Relaxed structures from a DFT study of Hf(NEt2)4 adsorbed on amorphous HfO2 with 6.7 OH per nm²

They can include metastable forms and reference structures, such as a clean host or a free molecule. Learned potentials proposed many of the starting structures, and made any amorphous part.

A slab (C16H68Hf57N4O126), relaxed in r2SCAN+rVV10 with the first 98 atoms held:
271
Lattice="15.2472 0 0 -0.319 15.6743 0 0 0 37" pbc="T T F"
H 7.604 2.005 5
H -0.179 9.842 5
O 8.225 2.324 5.655
O 0.442 10.161 5.655
H 1.45 0.731 6.021
H 4.524 0.803 6.006
H 8.914 8.568 6.021
H 11.988 8.641 6.006
O 8.821 7.727 6.479
O 1.038 15.564 6.479
O 3.826 1.022 6.627
O 11.291 8.86 6.627
H 10.919 1.131 6.691
H 3.136 8.968 6.691
O 7.547 5.319 6.869
O -0.236 13.156 6.869
O 5.129 7.232 7.066
O 12.593 15.069 7.066
Hf 7.816 3.453 7.209
H 10.625 4.383 7.22
Hf 0.033 11.29 7.209
H 2.842 12.22 7.22
O 5.897 3.012 7.3
O 10.089 3.586 7.311
O 13.361 10.85 7.3
O 2.306 11.423 7.311
O 10.721 0.922 7.61
Hf 7.031 7.106 7.559
O 2.938 8.759 7.61
Hf 14.495 14.944 7.559
O 2.511 3.734 7.75
O 9.975 11.571 7.75
O 11.856 6.194 7.916
Hf 10.344 7.409 7.914
O 4.073 14.031 7.916
Hf 2.561 15.247 7.914
Hf 4.123 2.649 7.981
H 1.353 7.215 7.958
Hf 11.587 10.486 7.981
H 8.817 15.052 7.958
O 14.827 1.235 8.287
O 7.044 9.072 8.287
O 0.89 6.638 8.578
O 8.354 14.475 8.578
O 14.596 4.25 8.751
Hf 4.214 7.455 8.782
O 6.813 12.088 8.751
Hf 11.678 15.292 8.782
O 8.764 6.704 8.932
O 0.981 14.541 8.932
Hf 10.463 2.474 9.042
Hf 2.68 10.312 9.042
O 3.262 1.059 9.13
O 8.433 2.797 9.117
Hf 1.417 4.688 9.109
O 10.726 8.896 9.13
O 0.65 10.634 9.117
Hf 8.881 12.526 9.109
Hf 13.088 5.505 9.356
O 3.423 5.713 9.389
O 6.07 6.754 9.431
Hf 5.305 13.342 9.356
O 10.887 13.55 9.389
O 13.534 14.591 9.431
O 11.571 4.074 9.567
O 3.788 11.911 9.567
O 12.37 1.489 9.836
Hf 14.381 2.308 9.78
O 4.587 9.326 9.836
Hf 6.598 10.145 9.78
O 4.514 3.097 9.872
O 11.978 10.934 9.872
O 10.217 0.44 9.973
O 13.995 7.212 9.951
O 2.434 8.277 9.973
O 6.212 15.049 9.951
O 1.076 2.909 10.215
O 8.54 10.746 10.215
O 6.831 4.718 10.661
Hf 7.788 6.702 10.7
Hf 0.68 7.495 10.69
O 14.295 12.555 10.661
Hf 0.005 14.54 10.7
Hf 8.144 15.332 10.69
Hf 4.758 4.939 10.828
Hf 12.222 12.776 10.828
Hf 2.804 2.056 10.92
Hf 10.268 9.893 10.92
O 0.854 5.526 10.956
O 8.318 13.363 10.956
O 11.955 6.266 11.061
O 4.172 14.104 11.061
O 10.081 2.694 11.168
Hf 8.046 3.218 11.179
O 13.575 4.257 11.203
O 2.298 10.531 11.168
Hf 0.263 11.055 11.179
O 5.792 12.095 11.203
O 1.741 0.346 11.338
O 14.592 0.888 11.266
O 7.286 1.347 11.34
O 9.204 8.185 11.34
O 6.817 8.721 11.264
O 14.741 9.183 11.33
O 1.402 13.028 11.54
O 3.046 4.088 11.592
Hf 11.305 4.392 11.634
O 9.192 5.19 11.555
O 10.512 11.914 11.598
Hf 3.524 12.231 11.642
Hf 11.39 0.89 11.734
Hf 3.59 8.726 11.744
O 4.589 6.861 11.797
Hf 13.143 7.806 11.762
O 12.057 14.696 11.79
Hf 5.354 15.614 11.806
O 4.25 1.288 12.137
O 11.678 9.077 12.163
O 9.651 0.072 12.461
O 12.134 2.626 12.491
O 1.844 7.911 12.468
O 4.361 10.455 12.479
Hf 14.955 4.734 12.608
O 14.536 6.73 12.609
Hf 7.177 12.57 12.604
O 6.816 14.584 12.612
O 7.346 6.656 12.734
O 14.815 14.495 12.73
O 5.155 4.558 12.921
O 12.617 12.397 12.921
Hf 0.569 0.931 12.987
Hf 8.043 8.764 12.995
O 2.184 2.276 13.206
O 7.888 3.567 13.248
O 9.656 10.111 13.246
O 0.101 11.406 13.246
O 14.933 2.768 13.259
O 7.163 10.602 13.256
O 10.695 4.797 13.536
O 2.903 12.622 13.521
Hf 3.082 4.217 13.577
Hf 10.55 12.047 13.583
O 11.833 0.535 13.824
O 1.388 5.273 13.802
Hf 8.735 5.503 13.764
Hf 5.473 6.685 13.756
O 4.029 8.378 13.836
O 8.864 13.117 13.809
Hf 0.98 13.343 13.758
Hf 12.954 14.519 13.753
H 15 7.155 13.925
H 7.266 15.059 13.914
O 5.957 1.383 14.029
O 13.4 9.228 14.019
Hf 3.659 1.016 14.111
Hf 13.137 2.314 14.14
O 13.417 4.494 14.099
O 9.448 7.58 14.075
Hf 5.354 10.162 14.131
O 5.655 12.333 14.076
O 4.444 14.926 14.096
O 1.654 15.428 14.064
Hf 11.141 8.861 14.17
O 12.243 7.08 14.323
O 14.257 0.581 14.4
Hf 6.186 3.4 14.366
Hf 2.197 7.29 14.378
O 6.467 8.42 14.396
Hf 13.659 11.263 14.378
Hf 9.684 15.134 14.351
O 3.736 5.942 14.623
O 11.209 13.783 14.63
O 4.103 3.024 14.815
O 0.126 7.406 14.844
O 11.576 10.872 14.835
O 7.629 15.313 14.845
O 6.813 5.356 14.87
O 14.279 13.205 14.867
Hf 11.878 5.266 15.09
Hf 4.144 13.155 15.097
O 11.995 3.096 15.713
O 9.77 5.304 15.718
O 4.236 10.969 15.704
O 2.026 13.19 15.705
Hf 6.201 0.218 15.779
Hf 13.728 8.152 15.805
O 10.168 0.738 15.917
H 11.265 2.492 15.959
O 2.32 8.495 15.97
H 3.498 10.399 15.992
O 4.179 0.859 16.193
O 6.66 2.43 16.205
O 14.137 10.279 16.171
O 11.668 8.709 16.26
H 8.112 12.564 16.265
H 9.342 0.901 16.383
H 1.664 13.681 16.448
H 4.139 1.782 16.477
H 9.389 5.788 16.455
H 1.543 8.563 16.545
O 5.231 14.101 16.478
O 13.003 6.227 16.624
H 11.619 9.601 16.622
H 8.444 14.173 16.878
H 6.768 2.881 17.046
H 14.623 10.457 16.98
H 10.442 12.72 16.964
C 8.361 13.127 17.172
H 13.292 5.95 17.494
O 14.85 8.239 17.495
H 6.385 13.317 17.468
O 7.29 0.177 17.603
H 7.133 10.992 17.606
C 9.679 12.647 17.743
H 3.03 15.092 17.814
H 7.68 1.019 17.856
H -0.102 7.471 17.985
H 9.64 11.607 18.071
N 7.183 13.038 18.092
H 8.946 2.57 18.2
H 4.795 11.726 18.23
H 10.698 2.5 18.348
H 9.786 0.208 18.502
C 6.939 11.627 18.482
H 10.007 13.262 18.581
C 2.616 15.069 18.822
C 9.765 2.322 18.885
H 1.793 14.35 18.869
H 2.515 0.38 19.033
H 4.459 1.571 18.976
C 5.526 11.402 18.973
H 5.362 10.338 19.152
H 7.657 11.35 19.256
C 9.696 0.873 19.369
H 3.96 13.631 19.628
Hf 6.795 14.773 19.585
H 9.712 3.024 19.72
H 6.001 1.721 19.796
C 3.686 14.67 19.832
N 4.906 15.468 19.805
C 5.019 1.235 19.862
H 5.351 11.925 19.913
H 10.591 0.673 19.977
N 8.49 0.527 20.102
H 9.327 12.367 20.546
H 9.61 14.111 20.692
H 3.244 14.673 20.843
C 4.317 1.729 21.122
H 4.221 2.816 21.103
H 3.314 1.309 21.213
H 8 2.289 21.176
C 9.416 13.194 21.252
N 6.963 13.641 21.326
C 8.297 1.243 21.358
H 4.894 13.324 21.466
H 7.447 0.78 21.873
H 10.322 1.841 21.912
H 10.286 13.004 21.885
H 4.881 1.449 22.014
C 5.78 13.263 22.097
C 8.162 13.321 22.093
C 9.499 1.239 22.3
H 5.865 12.207 22.404
H 9.868 0.225 22.461
H 8.004 12.371 22.627
H 8.336 14.073 22.878
H 5.401 15.165 23.046
H 9.215 1.657 23.268
C 5.53 14.119 23.335
H 4.622 13.793 23.849
H 6.354 14.059 24.047

A slab (C16H68Hf57N4O126), relaxed in r2SCAN+rVV10 with the first 98 atoms held:
271
Lattice="15.2472 0 0 -0.319 15.6743 0 0 0 37" pbc="T T F"
H 7.604 2.005 5
H -0.179 9.842 5
O 8.225 2.324 5.655
O 0.442 10.161 5.655
H 1.45 0.731 6.021
H 4.524 0.803 6.006
H 8.914 8.568 6.021
H 11.988 8.641 6.006
O 8.821 7.727 6.479
O 1.038 15.564 6.479
O 3.826 1.022 6.627
O 11.291 8.86 6.627
H 10.919 1.131 6.691
H 3.136 8.968 6.691
O 7.547 5.319 6.869
O -0.236 13.156 6.869
O 5.129 7.232 7.066
O 12.593 15.069 7.066
Hf 7.816 3.453 7.209
H 10.625 4.383 7.22
Hf 0.033 11.29 7.209
H 2.842 12.22 7.22
O 5.897 3.012 7.3
O 10.089 3.586 7.311
O 13.361 10.85 7.3
O 2.306 11.423 7.311
O 10.721 0.922 7.61
Hf 7.031 7.106 7.559
O 2.938 8.759 7.61
Hf 14.495 14.944 7.559
O 2.511 3.734 7.75
O 9.975 11.571 7.75
O 11.856 6.194 7.916
Hf 10.344 7.409 7.914
O 4.073 14.031 7.916
Hf 2.561 15.247 7.914
Hf 4.123 2.649 7.981
H 1.353 7.215 7.958
Hf 11.587 10.486 7.981
H 8.817 15.052 7.958
O 14.827 1.235 8.287
O 7.044 9.072 8.287
O 0.89 6.638 8.578
O 8.354 14.475 8.578
O 14.596 4.25 8.751
Hf 4.214 7.455 8.782
O 6.813 12.088 8.751
Hf 11.678 15.292 8.782
O 8.764 6.704 8.932
O 0.981 14.541 8.932
Hf 10.463 2.474 9.042
Hf 2.68 10.312 9.042
O 3.262 1.059 9.13
O 8.433 2.797 9.117
Hf 1.417 4.688 9.109
O 10.726 8.896 9.13
O 0.65 10.634 9.117
Hf 8.881 12.526 9.109
Hf 13.088 5.505 9.356
O 3.423 5.713 9.389
O 6.07 6.754 9.431
Hf 5.305 13.342 9.356
O 10.887 13.55 9.389
O 13.534 14.591 9.431
O 11.571 4.074 9.567
O 3.788 11.911 9.567
O 12.37 1.489 9.836
Hf 14.381 2.308 9.78
O 4.587 9.326 9.836
Hf 6.598 10.145 9.78
O 4.514 3.097 9.872
O 11.978 10.934 9.872
O 10.217 0.44 9.973
O 13.995 7.212 9.951
O 2.434 8.277 9.973
O 6.212 15.049 9.951
O 1.076 2.909 10.215
O 8.54 10.746 10.215
O 6.831 4.718 10.661
Hf 7.788 6.702 10.7
Hf 0.68 7.495 10.69
O 14.295 12.555 10.661
Hf 0.005 14.54 10.7
Hf 8.144 15.332 10.69
Hf 4.758 4.939 10.828
Hf 12.222 12.776 10.828
Hf 2.804 2.056 10.92
Hf 10.268 9.893 10.92
O 0.854 5.526 10.956
O 8.318 13.363 10.956
O 11.955 6.266 11.061
O 4.172 14.104 11.061
O 10.081 2.694 11.168
Hf 8.046 3.218 11.179
O 13.575 4.257 11.203
O 2.298 10.531 11.168
Hf 0.263 11.055 11.179
O 5.792 12.095 11.203
O 1.739 0.349 11.336
O 14.6 0.89 11.262
O 7.277 1.347 11.327
O 9.201 8.186 11.334
O 6.811 8.726 11.263
O 14.744 9.184 11.333
O 9.189 5.194 11.549
O 1.407 13.026 11.549
O 3.048 4.078 11.599
Hf 11.317 4.386 11.638
O 10.511 11.92 11.594
Hf 3.53 12.226 11.632
Hf 11.371 0.887 11.748
Hf 3.59 8.725 11.746
O 4.587 6.863 11.792
Hf 13.143 7.794 11.783
O 12.049 14.705 11.795
Hf 5.361 15.643 11.762
O 4.213 1.239 12.161
O 11.693 9.095 12.153
O 9.623 0.075 12.469
O 12.146 2.614 12.484
O 1.85 7.911 12.471
O 4.351 10.458 12.492
Hf 14.96 4.73 12.602
O 14.563 6.733 12.609
Hf 7.168 12.567 12.611
O 6.751 14.564 12.606
O 7.343 6.66 12.727
O 14.807 14.497 12.728
O 5.155 4.565 12.917
O 12.611 12.405 12.918
Hf 0.578 0.931 12.99
Hf 8.036 8.769 12.987
O 2.19 2.273 13.244
O 7.886 3.565 13.242
O 9.65 10.114 13.222
O 0.099 11.412 13.244
O 14.94 2.771 13.268
O 7.147 10.603 13.261
O 10.675 4.753 13.531
O 2.919 12.648 13.522
Hf 3.086 4.21 13.584
Hf 10.544 12.049 13.579
O 11.805 0.544 13.849
O 1.391 5.269 13.808
Hf 8.74 5.51 13.752
Hf 5.474 6.683 13.753
O 4.033 8.374 13.838
O 8.85 13.108 13.801
Hf 0.958 13.344 13.752
Hf 12.932 14.525 13.755
H 15.009 7.145 13.932
H 7.204 14.981 13.924
O 5.944 1.381 14.012
O 13.415 9.228 14.021
Hf 13.136 2.322 14.143
O 13.399 4.503 14.05
O 9.441 7.592 14.057
Hf 11.136 8.862 14.147
Hf 5.349 10.146 14.144
O 5.629 12.327 14.099
O 1.663 15.418 14.068
Hf 3.677 1.019 14.167
O 12.231 7.083 14.218
O 4.458 14.916 14.328
O 14.252 0.586 14.379
Hf 6.194 3.416 14.375
Hf 2.2 7.284 14.382
O 6.469 8.415 14.396
Hf 13.649 11.26 14.374
Hf 9.648 15.117 14.377
O 3.74 5.939 14.627
O 11.194 13.778 14.625
O 4.128 3.026 14.814
O 11.568 10.858 14.821
O 7.577 15.227 14.843
O 6.822 5.363 14.859
O 0.132 7.396 14.855
O 14.269 13.213 14.861
Hf 11.886 5.306 15.059
Hf 4.089 13.099 15.093
O 12.024 3.136 15.731
O 9.797 5.396 15.692
O 4.211 10.936 15.716
O 1.982 13.112 15.695
Hf 6.259 0.311 15.807
Hf 13.742 8.157 15.812
O 10.06 0.631 15.984
H 11.299 2.566 16.04
H 1.751 2.848 15.99
O 2.327 8.49 15.973
H 3.488 10.348 16.007
H -0.064 4.554 16.082
O 6.677 2.434 16.167
O 11.666 8.645 16.229
O 14.13 10.306 16.157
O 4.2 0.872 16.257
H 14.636 2.901 16.392
H 9.447 5.942 16.402
H 1.582 13.565 16.444
H 9.271 0.685 16.546
H 12.972 15.535 16.538
H 0.721 0.452 16.633
H 4.135 1.758 16.632
O 13.06 6.202 16.573
H 1.565 8.547 16.569
O 5.209 14.064 16.627
H 11.584 9.508 16.652
C -0.028 3.732 16.811
C 1.416 3.263 16.945
H -0.228 14.512 16.909
H 7.177 2.628 16.965
H 14.582 10.467 16.989
H 9.596 2.973 17.145
H 2.093 4.081 17.201
H 13.516 5.585 17.186
H 11.989 0.669 17.382
C 0.29 15.347 17.389
C 12.89 0.072 17.543
O 7.397 0.382 17.492
O 14.822 8.341 17.506
H 5.487 13.783 17.5
H 11.394 13.951 17.588
H 1.515 2.477 17.698
H 1.294 15.034 17.697
H 8.598 4.237 17.863
H 0.436 5.901 17.973
H 7.355 15.272 17.969
C 9.289 3.42 18.091
N 14.569 4.129 18.067
H 14.899 7.629 18.142
H 13.014 13.724 18.237
C 12.176 14.422 18.187
N 13.851 0.87 18.294
H 10.999 4.72 18.285
C 15.095 0.181 18.609
H 8.744 2.66 18.655
C 0.058 5.202 18.738
C 10.482 3.957 18.879
Hf 13.472 2.687 19.129
H 0.494 0.874 19.158
H 10.336 1.153 19.238
H 0.959 4.828 19.248
H 11.797 14.575 19.201
N 11.461 2.953 19.26
H 13.56 6.388 19.273
H 14.599 15.016 19.299
C 14.436 5.939 19.749
H 10.102 4.476 19.772
C 10.905 1.783 19.94
H 0.926 2.768 20.102
H 11.748 1.147 20.266
H 15.001 6.729 20.25
H 14.085 5.25 20.522
H 9.09 2.555 20.857
N 14.299 2.659 20.994
C 0.506 2.6 21.103
C 10.03 2.088 21.154
H 0.844 1.596 21.401
H 9.787 1.166 21.685
H 10.529 2.765 21.849
H 0.785 4.636 21.808
H 2.21 3.598 21.975
H 12.533 2.666 22.066
C 1.121 3.627 22.052
H 13.513 0.347 22.23
C 13.596 2.51 22.259
C 13.788 1.149 22.921
H 13.887 3.302 22.964
H 0.86 3.424 23.091
H 14.824 0.988 23.225
H 13.165 1.064 23.814

A slab (C16H68Hf57N4O126), relaxed in r2SCAN+rVV10 with the first 98 atoms held:
271
Lattice="15.2472 0 0 -0.319 15.6743 0 0 0 37" pbc="T T F"
H 7.604 2.005 5
H -0.179 9.842 5
O 8.225 2.324 5.655
O 0.442 10.161 5.655
H 1.45 0.731 6.021
H 4.524 0.803 6.006
H 8.914 8.568 6.021
H 11.988 8.641 6.006
O 8.821 7.727 6.479
O 1.038 15.564 6.479
O 3.826 1.022 6.627
O 11.291 8.86 6.627
H 10.919 1.131 6.691
H 3.136 8.968 6.691
O 7.547 5.319 6.869
O -0.236 13.156 6.869
O 5.129 7.232 7.066
O 12.593 15.069 7.066
Hf 7.816 3.453 7.209
H 10.625 4.383 7.22
Hf 0.033 11.29 7.209
H 2.842 12.22 7.22
O 5.897 3.012 7.3
O 10.089 3.586 7.311
O 13.361 10.85 7.3
O 2.306 11.423 7.311
O 10.721 0.922 7.61
Hf 7.031 7.106 7.559
O 2.938 8.759 7.61
Hf 14.495 14.944 7.559
O 2.511 3.734 7.75
O 9.975 11.571 7.75
O 11.856 6.194 7.916
Hf 10.344 7.409 7.914
O 4.073 14.031 7.916
Hf 2.561 15.247 7.914
Hf 4.123 2.649 7.981
H 1.353 7.215 7.958
Hf 11.587 10.486 7.981
H 8.817 15.052 7.958
O 14.827 1.235 8.287
O 7.044 9.072 8.287
O 0.89 6.638 8.578
O 8.354 14.475 8.578
O 14.596 4.25 8.751
Hf 4.214 7.455 8.782
O 6.813 12.088 8.751
Hf 11.678 15.292 8.782
O 8.764 6.704 8.932
O 0.981 14.541 8.932
Hf 10.463 2.474 9.042
Hf 2.68 10.312 9.042
O 3.262 1.059 9.13
O 8.433 2.797 9.117
Hf 1.417 4.688 9.109
O 10.726 8.896 9.13
O 0.65 10.634 9.117
Hf 8.881 12.526 9.109
Hf 13.088 5.505 9.356
O 3.423 5.713 9.389
O 6.07 6.754 9.431
Hf 5.305 13.342 9.356
O 10.887 13.55 9.389
O 13.534 14.591 9.431
O 11.571 4.074 9.567
O 3.788 11.911 9.567
O 12.37 1.489 9.836
Hf 14.381 2.308 9.78
O 4.587 9.326 9.836
Hf 6.598 10.145 9.78
O 4.514 3.097 9.872
O 11.978 10.934 9.872
O 10.217 0.44 9.973
O 13.995 7.212 9.951
O 2.434 8.277 9.973
O 6.212 15.049 9.951
O 1.076 2.909 10.215
O 8.54 10.746 10.215
O 6.831 4.718 10.661
Hf 7.788 6.702 10.7
Hf 0.68 7.495 10.69
O 14.295 12.555 10.661
Hf 0.005 14.54 10.7
Hf 8.144 15.332 10.69
Hf 4.758 4.939 10.828
Hf 12.222 12.776 10.828
Hf 2.804 2.056 10.92
Hf 10.268 9.893 10.92
O 0.854 5.526 10.956
O 8.318 13.363 10.956
O 11.955 6.266 11.061
O 4.172 14.104 11.061
O 10.081 2.694 11.168
Hf 8.046 3.218 11.179
O 13.575 4.257 11.203
O 2.298 10.531 11.168
Hf 0.263 11.055 11.179
O 5.792 12.095 11.203
O 1.738 0.348 11.334
O 14.594 0.887 11.262
O 7.281 1.346 11.334
O 9.2 8.187 11.338
O 6.812 8.726 11.265
O 14.742 9.184 11.329
O 9.19 5.191 11.549
O 1.405 13.027 11.548
O 3.044 4.084 11.591
Hf 11.309 4.39 11.636
O 10.512 11.916 11.597
Hf 3.529 12.227 11.635
Hf 11.379 0.891 11.744
Hf 3.59 8.726 11.743
O 4.585 6.866 11.79
Hf 13.143 7.805 11.765
O 12.053 14.7 11.79
Hf 5.363 15.628 11.785
O 4.232 1.257 12.151
O 11.678 9.078 12.161
O 9.638 0.074 12.469
O 12.135 2.624 12.495
O 1.842 7.911 12.467
O 4.357 10.456 12.483
Hf 14.95 4.731 12.605
O 14.54 6.73 12.608
Hf 7.172 12.572 12.611
O 6.784 14.576 12.621
O 7.341 6.66 12.729
O 14.808 14.497 12.727
O 5.149 4.572 12.914
O 12.616 12.4 12.919
Hf 0.57 0.932 12.985
Hf 8.038 8.769 12.993
O 2.184 2.273 13.219
O 7.885 3.572 13.24
O 9.652 10.111 13.238
O 0.098 11.405 13.243
O 14.929 2.767 13.253
O 7.152 10.605 13.264
O 10.687 4.797 13.531
O 2.9 12.614 13.529
Hf 3.078 4.212 13.574
Hf 10.544 12.048 13.583
Hf 5.469 6.688 13.75
O 11.823 0.538 13.832
O 1.381 5.265 13.81
Hf 8.734 5.51 13.759
O 4.027 8.375 13.836
O 8.855 13.115 13.806
Hf 0.954 13.344 13.758
Hf 12.939 14.521 13.751
H 14.992 7.142 13.929
O 5.96 1.386 14.022
O 13.405 9.224 14.016
H 7.232 15.018 13.96
Hf 3.669 1.019 14.145
Hf 13.136 2.316 14.149
O 13.404 4.5 14.082
O 9.442 7.582 14.069
Hf 5.348 10.153 14.138
O 5.625 12.332 14.074
O 1.655 15.423 14.061
Hf 11.138 8.861 14.166
O 4.453 14.914 14.231
O 12.236 7.081 14.314
O 14.255 0.578 14.398
Hf 6.183 3.414 14.36
Hf 2.185 7.286 14.373
O 6.464 8.416 14.396
Hf 13.652 11.256 14.376
Hf 9.665 15.124 14.371
O 3.728 5.941 14.622
O 11.202 13.78 14.62
O 4.119 3.019 14.793
O 0.119 7.39 14.849
O 11.576 10.865 14.824
O 6.809 5.367 14.863
O 14.281 13.205 14.86
O 7.606 15.271 14.878
Hf 11.87 5.27 15.087
Hf 4.098 13.122 15.072
O 11.976 3.108 15.705
O 9.766 5.322 15.713
O 4.21 10.954 15.7
O 1.999 13.175 15.703
Hf 6.247 0.328 15.82
Hf 13.726 8.149 15.81
O 10.156 0.698 15.944
H 11.249 2.513 15.973
H 2.006 3.068 15.993
H 15.014 4.095 16.025
O 2.308 8.509 15.951
H 3.48 10.375 15.991
O 4.171 0.798 16.212
H 14.937 2.322 16.163
O 6.687 2.453 16.162
O 14.145 10.278 16.162
O 11.666 8.695 16.253
H 9.392 5.819 16.445
H 1.646 13.674 16.445
H 1.445 0.644 16.534
H 9.398 0.72 16.538
O 13.019 6.215 16.611
H 1.549 8.55 16.553
H 11.601 9.574 16.643
O 5.23 14.057 16.573
C -0.011 3.244 16.672
H 3.906 1.55 16.765
H 3.985 4.558 16.927
H 6.802 2.817 17.042
C 1.487 3.197 16.959
H 14.612 10.457 16.982
H 4.163 7.042 17.166
H 1.807 4.187 17.327
H 5.616 5.045 17.272
H 13.394 5.874 17.426
H 5.664 13.86 17.407
O 14.837 8.245 17.503
O 7.126 0.217 17.625
C 1.335 0.87 17.608
H 14.637 3.319 17.581
C 4.612 4.984 17.716
H 0.252 0.898 17.794
N 1.926 2.171 17.905
C 4.127 6.394 18.043
H 7.627 0.867 18.117
H 15.033 7.507 18.081
H 2.657 15.234 18.123
H 7.366 4.211 18.282
H 1.041 14.494 18.256
H 3.09 6.371 18.394
C 1.619 15.41 18.413
H -0.09 5.367 18.596
H 4.732 6.855 18.826
N 4.606 4.085 18.873
H 6.968 2.641 19.044
H 4.931 1.241 19.225
C 7.068 3.717 19.212
H 13.633 4.867 19.379
Hf 2.957 3.011 19.476
H 1.593 15.629 19.484
C 14.677 5.145 19.555
H 0.039 3.083 19.658
C 5.753 4.278 19.75
H 7.88 3.867 19.927
H 5.898 5.346 19.971
H 4.047 15.454 20.008
C 4.675 0.818 20.211
C 0.177 3.998 20.243
H 14.679 6.052 20.162
N 1.602 4.237 20.417
H 6.74 0.29 20.526
H 5.545 3.804 20.715
N 3.552 1.568 20.774
H 1.543 6.292 20.936
H 3.933 5.676 20.969
C 5.935 0.789 21.07
H 14.955 3.814 21.223
H 6.262 1.797 21.332
C 1.841 5.32 21.358
H 0.967 1.357 21.659
C 3.287 5.413 21.805
H 2.686 15.589 21.922
H 5.769 0.238 21.997
C 3.072 1.011 22.024
H 3.63 4.461 22.223
H 1.198 5.165 22.241
C 1.715 1.556 22.432
H 1.752 2.635 22.584
H 3.401 6.179 22.573
H 3.79 1.192 22.838
H 1.382 1.087 23.359
